Relaxed structures: Pbcn AlTaO4(010) on Pnma GeS(100)

3 cells of AlTaO4(010) on 4 of GeS(100), with [100] along [001]; the film is strained by +1.1% and −1.2% in the plane and +0.2% along its normal. The learned potential PET-MAD placed the film on the substrate, for up to three pairs of terminations. DFT then relaxed up to 6 Å on each side of the interface, with the rest of the substrate held and the rest of the film rigid, and the same atoms of each slab alone.

The interface (24 Al, 40 Ge, 96 O, 40 S and 24 Ta atoms), relaxed in r2SCAN+rVV10:
224
Lattice="0 4.4093 0 -14.4083 0 0 0 0 61.44" pbc="T T F"
Ge -11.707 2.646 6.851
Ge -8.105 2.646 6.851
Ge -4.503 2.646 6.851
Ge -0.901 2.646 6.851
S -13.505 4.247 7.161
S -9.903 4.247 7.161
S -6.301 4.247 7.161
S -2.699 4.247 7.161
S -11.703 2.056 9.193
S -8.101 2.056 9.193
S -4.499 2.056 9.193
S -0.897 2.056 9.193
Ge -13.504 0.457 9.494
Ge -9.902 0.457 9.494
Ge -6.3 0.457 9.494
Ge -2.698 0.457 9.494
Ge -11.707 3.83 12.215
Ge -8.105 3.83 12.215
Ge -4.503 3.83 12.215
Ge -0.9 3.83 12.215
S -13.508 2.235 12.511
S -9.906 2.235 12.511
S -6.304 2.235 12.511
S -2.702 2.235 12.511
S -11.707 0.03 14.581
S -8.105 0.03 14.581
S -4.503 0.03 14.581
S -0.9 0.03 14.581
Ge -13.508 1.626 14.876
Ge -9.906 1.626 14.876
Ge -6.304 1.626 14.876
Ge -2.702 1.626 14.876
Ge -11.707 2.784 17.475
Ge -8.105 2.784 17.475
Ge -4.503 2.784 17.475
Ge -0.9 2.784 17.475
S -13.508 4.379 17.77
S -9.906 4.379 17.77
S -6.304 4.379 17.77
S -2.702 4.379 17.77
S -11.707 2.174 19.84
S -8.105 2.174 19.84
S -4.503 2.174 19.84
S -0.9 2.174 19.84
Ge -13.508 0.579 20.135
Ge -9.906 0.579 20.135
Ge -6.304 0.579 20.135
Ge -2.702 0.579 20.135
Ge -11.707 3.83 22.734
Ge -8.105 3.83 22.734
Ge -4.503 3.83 22.734
Ge -0.9 3.83 22.734
S -13.508 2.235 23.03
S -9.906 2.235 23.03
S -6.304 2.235 23.03
S -2.702 2.235 23.03
S -11.707 0.03 25.099
S -8.105 0.03 25.099
S -4.503 0.03 25.099
S -0.9 0.03 25.099
Ge -13.508 1.626 25.395
Ge -9.906 1.626 25.395
Ge -6.304 1.626 25.395
Ge -2.702 1.626 25.395
Ge -4.457 2.845 27.865
Ge -8.181 2.731 28.006
S -6.346 4.358 28.135
S -2.627 0.048 28.245
Ge -0.81 2.879 28.242
Ge -11.78 2.796 28.347
S -9.964 4.344 28.416
S -13.47 4.404 28.525
S -4.561 2.238 30.183
S -8.04 2.087 30.342
Ge -6.234 0.521 30.459
Ge -2.885 0.56 30.61
Ge -9.736 0.417 30.814
S -1.062 2.26 30.808
S -11.535 2.034 30.982
Ge -13.624 0.683 31.306
O -14.007 1.503 33.151
O -9.263 1.51 33.183
O -4.508 1.529 33.162
O -7.176 3.836 33.165
O -11.997 3.93 33.238
O -2.414 3.892 33.207
Al -10.686 2.656 33.341
Al -1.05 2.685 33.336
Al -5.836 2.688 33.499
Ta -8.231 0.447 34.353
Ta -3.449 0.51 34.374
Ta -13.004 0.445 34.495
O -1.905 1.75 34.632
O -9.763 3.618 34.628
O -0.155 3.619 34.621
O -6.724 1.721 34.704
O -11.523 1.772 34.68
O -4.96 3.654 34.707
O -13.879 1.488 36.1
O -9.068 1.461 36.078
O -4.266 1.493 36.092
O -12.217 3.915 36.103
O -7.417 3.894 36.084
O -2.607 3.923 36.075
Ta -10.593 2.665 36.307
Ta -1.053 2.705 36.304
Ta -5.841 2.692 36.357
Al -13.047 0.498 37.476
Al -8.24 0.477 37.452
Al -3.434 0.497 37.45
O -11.472 1.526 37.553
O -6.683 1.514 37.575
O -1.87 1.53 37.554
O -9.809 3.866 37.557
O -5 3.873 37.574
O -0.207 3.869 37.552
Al -10.642 0.49 38.93
Al -5.84 0.49 38.93
Al -1.037 0.49 38.93
O -13.879 1.518 38.851
O -9.076 1.518 38.851
O -4.273 1.518 38.851
O -12.21 3.874 38.85
O -7.407 3.874 38.85
O -2.605 3.874 38.85
Ta -13.043 2.694 40.108
Ta -8.241 2.694 40.108
Ta -3.438 2.694 40.108
O -11.453 1.496 40.312
O -6.651 1.496 40.312
O -1.848 1.496 40.312
O -9.832 3.893 40.312
O -5.029 3.893 40.312
O -0.226 3.893 40.312
O -13.853 1.696 41.736
O -9.05 1.696 41.736
O -4.248 1.696 41.736
O -12.236 3.695 41.737
O -7.434 3.695 41.737
O -2.631 3.695 41.737
Ta -10.642 0.488 41.937
Ta -5.84 0.488 41.937
Ta -1.037 0.488 41.937
Al -13.042 2.695 43.118
Al -8.239 2.695 43.118
Al -3.437 2.695 43.118
O -11.462 1.659 43.205
O -6.659 1.659 43.205
O -1.857 1.659 43.205
O -9.822 3.728 43.203
O -5.019 3.728 43.203
O -0.216 3.728 43.203
O -13.864 1.659 44.488
O -9.061 1.659 44.488
O -4.258 1.659 44.488
O -12.222 3.729 44.489
O -7.42 3.729 44.489
O -2.617 3.729 44.489
Al -10.641 2.693 44.574
Al -5.839 2.693 44.574
Al -1.036 2.693 44.574
Ta -13.044 0.489 45.755
Ta -8.241 0.489 45.755
Ta -3.438 0.489 45.755
O -11.453 1.696 45.956
O -6.65 1.696 45.956
O -1.847 1.696 45.956
O -9.833 3.692 45.956
O -5.03 3.692 45.956
O -0.228 3.692 45.956
O -13.855 1.494 47.382
O -9.052 1.494 47.382
O -4.249 1.494 47.382
O -12.232 3.895 47.381
O -7.43 3.895 47.381
O -2.627 3.895 47.381
Ta -10.643 2.695 47.584
Ta -5.84 2.695 47.584
Ta -1.037 2.695 47.584
Al -13.044 0.489 48.763
Al -8.241 0.489 48.763
Al -3.438 0.489 48.763
O -11.478 1.518 48.842
O -6.675 1.518 48.842
O -1.873 1.518 48.842
O -9.808 3.872 48.844
O -5.006 3.872 48.844
O -0.203 3.872 48.844
O -13.885 1.522 50.126
O -9.082 1.522 50.126
O -4.279 1.522 50.126
O -12.204 3.87 50.127
O -7.401 3.87 50.127
O -2.598 3.87 50.127
Al -10.642 0.49 50.258
Al -5.839 0.49 50.258
Al -1.037 0.49 50.258
Ta -13.043 2.694 51.337
Ta -8.24 2.694 51.337
Ta -3.437 2.694 51.337
O -11.489 1.479 51.629
O -6.686 1.479 51.629
O -1.883 1.479 51.629
O -9.798 3.913 51.633
O -4.995 3.913 51.633
O -0.192 3.913 51.633
O -13.943 1.733 53.014
O -9.14 1.733 53.014
O -4.337 1.733 53.014
O -12.142 3.656 53.012
O -7.339 3.656 53.012
O -2.537 3.656 53.012
Ta -10.639 0.487 53.367
Ta -5.836 0.487 53.367
Ta -1.033 0.487 53.367
Al -13.04 2.694 54.194
Al -8.238 2.694 54.194
Al -3.435 2.694 54.194
O -11.71 1.53 54.551
O -6.907 1.53 54.551
O -2.104 1.53 54.551
O -14.372 3.857 54.552
O -9.57 3.857 54.552
O -4.767 3.857 54.552

The strained slab of Pbcn AlTaO4(010) alone (24 Al, 96 O and 24 Ta atoms), relaxed in r2SCAN+rVV10:
144
Lattice="0 4.4093 0 -14.4083 0 0 0 0 34.56" pbc="T T F"
O -14.108 1.545 6.582
O -9.305 1.545 6.582
O -4.502 1.545 6.582
O -11.965 3.868 6.581
O -7.162 3.867 6.581
O -2.359 3.867 6.581
Al -10.635 2.706 6.94
Al -5.832 2.706 6.94
Al -1.029 2.706 6.94
Ta -13.036 0.501 7.759
Ta -8.233 0.501 7.76
Ta -3.43 0.501 7.76
O -11.534 1.747 8.127
O -6.731 1.747 8.127
O -1.929 1.747 8.127
O -9.737 3.666 8.127
O -4.934 3.666 8.127
O -0.132 3.667 8.127
O -13.88 1.489 9.499
O -9.078 1.489 9.499
O -4.275 1.489 9.499
O -12.196 3.925 9.498
O -7.392 3.925 9.499
O -2.59 3.925 9.498
Ta -10.636 2.706 9.791
Ta -5.833 2.706 9.791
Ta -1.03 2.706 9.791
Al -13.038 0.502 10.867
Al -8.235 0.502 10.867
Al -3.432 0.502 10.867
O -11.479 1.533 11.008
O -6.676 1.532 11.008
O -1.873 1.532 11.008
O -9.795 3.882 11.008
O -4.992 3.882 11.008
O -0.189 3.882 11.008
O -13.873 1.53 12.285
O -9.07 1.53 12.285
O -4.268 1.53 12.285
O -12.204 3.886 12.284
O -7.402 3.886 12.284
O -2.599 3.886 12.284
Al -10.636 0.502 12.364
Al -5.834 0.502 12.364
Al -1.031 0.502 12.364
Ta -13.037 2.705 13.542
Ta -8.235 2.705 13.542
Ta -3.432 2.705 13.542
O -11.447 1.508 13.745
O -6.645 1.508 13.745
O -1.842 1.508 13.745
O -9.826 3.905 13.746
O -5.024 3.905 13.746
O -0.221 3.905 13.746
O -13.847 1.707 15.17
O -9.045 1.707 15.17
O -4.242 1.707 15.17
O -12.231 3.707 15.171
O -7.428 3.707 15.171
O -2.625 3.707 15.171
Ta -10.637 0.5 15.371
Ta -5.834 0.5 15.371
Ta -1.031 0.5 15.371
O -11.456 1.671 16.639
O -6.654 1.671 16.639
O -1.851 1.671 16.639
Al -13.036 2.706 16.552
Al -8.234 2.706 16.552
Al -3.431 2.706 16.552
O -9.816 3.74 16.637
O -5.013 3.74 16.637
O -0.21 3.74 16.637
O -13.858 1.671 17.922
O -9.056 1.671 17.922
O -4.253 1.671 17.922
O -12.217 3.741 17.923
O -7.414 3.741 17.923
O -2.611 3.741 17.923
Al -10.636 2.705 18.008
Al -5.833 2.705 18.008
Al -1.03 2.705 18.008
Ta -13.038 0.5 19.189
Ta -8.235 0.5 19.189
Ta -3.433 0.5 19.189
O -11.447 1.707 19.39
O -6.644 1.707 19.39
O -1.841 1.707 19.39
O -9.827 3.703 19.39
O -5.024 3.703 19.39
O -0.222 3.703 19.39
O -13.849 1.506 20.816
O -9.046 1.506 20.816
O -4.243 1.506 20.816
O -12.227 3.906 20.815
O -7.424 3.906 20.815
O -2.621 3.906 20.815
Ta -10.637 2.706 21.018
Ta -5.834 2.706 21.018
Ta -1.031 2.706 21.018
Al -13.038 0.5 22.197
Al -8.235 0.5 22.197
Al -3.432 0.5 22.197
O -11.472 1.529 22.276
O -6.67 1.529 22.276
O -1.867 1.529 22.276
O -9.803 3.883 22.278
O -5 3.883 22.278
O -0.197 3.883 22.278
O -13.879 1.533 23.56
O -9.076 1.533 23.56
O -4.274 1.533 23.56
O -12.198 3.882 23.561
O -7.395 3.882 23.561
O -2.592 3.882 23.561
Al -10.636 0.502 23.692
Al -5.834 0.502 23.692
Al -1.031 0.502 23.692
Ta -13.037 2.705 24.771
Ta -8.234 2.705 24.771
Ta -3.431 2.705 24.771
O -11.483 1.49 25.063
O -6.68 1.49 25.063
O -1.878 1.49 25.063
O -9.792 3.925 25.066
O -4.989 3.925 25.066
O -0.186 3.925 25.066
O -13.937 1.744 26.447
O -9.134 1.744 26.447
O -4.332 1.744 26.447
O -12.136 3.668 26.446
O -7.333 3.668 26.446
O -2.531 3.668 26.446
Ta -10.633 0.499 26.801
Ta -5.83 0.499 26.801
Ta -1.027 0.499 26.801
Al -13.034 2.706 27.628
Al -8.232 2.706 27.628
Al -3.429 2.706 27.628
O -11.704 1.541 27.985
O -6.901 1.541 27.985
O -2.098 1.541 27.985
O -14.367 3.869 27.986
O -9.564 3.869 27.986
O -4.761 3.869 27.986
